Crystal record: BaSrCd2Bi2H2 (P21/m)

This crystal was derived from BaMgBiF (P4/nmm; itself a constructed crystal) by replacing Mg by Cd, then replacing F by H, then making a 2 + 2 superlattice of Ba and Sr (100) planes (on the ordered crystal's own axes).

Method
The geometry is from r2SCAN (VASP, 520 eV cutoff) under symmetry constraints. Single-point runs followed with the hybrid HSE06 (VASP). Values from PBEsol (GPAW) follow a separate relaxation.

Computing times, on virtual CPUs of a shared Intel Xeon server
Method | k-points | One run
r2SCAN (VASP) | 6×3×3 | not given
PBEsol (GPAW) | 6×3×3 | 2.9 min on 6 CPUs
M08-SO (VASP) | 3×2×2 | not given
HSE06 (VASP) | 3×2×2 | not given
One run is the wall time to compute the 16-atom cell from scratch, at fixed geometry with those k-points, plus any analysis of its bands, orbitals and charges, which differs between methods.

Spin-orbit coupling is left out of the properties listed below, though the crystal holds Bi. Optical values are for the mean permittivity over polarisations, from direct transitions, broadened by 0.1 eV or more, and lack excitons, local fields and phonons. They have a k-mesh of their own (8×4×4), which can leave them a few per cent off. For HSE06 they come from the transitions of r2SCAN, all moved by the difference between the direct gaps, which can jump by a few tenths of an eV where that gap changes its k-point or its bands. The onset of absorption is not the band gap. In tests on known crystals, it was typically 23% too low in PBEsol and 8% too low in r2SCAN, but 9% too high with the hybrid HSE06.

Properties
Property | Method and value
Band gap (eV) | r2SCAN gives 0.44, HSE06 gives 0.71, PBEsol gives 0.00
Formation energy (eV/atom) | r2SCAN gives −0.602, PBEsol gives −0.507
Volume per atom (Å³) | r2SCAN gives 25.44, PBEsol gives 24.05
Onset of strong absorption (10 per μm), in eV | r2SCAN gives 1.69, HSE06 gives 1.92

In r2SCAN the gap is direct in this ordered cell; the valence edge is mainly Bi p; the conduction edge is mainly Cd s. M08-SO typically makes a semiconductor's gap 1.7 eV too wide. The hybrid M08-SO in the program VASP disagrees on the band gap, giving 2.42 eV.

Structure
data_BaSrCd2Bi2H2
_symmetry_space_group_name_H-M 'P21/m'
_symmetry_Int_Tables_number 11
_cell_length_a 9.326
_cell_length_b 4.667
_cell_length_c 9.351
_cell_angle_alpha 90
_cell_angle_beta 90.02
_cell_angle_gamma 90
loop_
_atom_site_label
_atom_site_fract_x
_atom_site_fract_y
_atom_site_fract_z
H1 0.1368 0.25 0.5043
H2 0.6156 0.25 0.4964
Cd1 0.1268 0.25 0.0025
Cd2 0.3773 0.75 0.003
Sr1 0.3771 0.25 0.6258
Ba1 0.1257 0.75 0.3621
Bi1 0.3797 0.25 0.2067
Bi2 0.8697 0.25 0.2026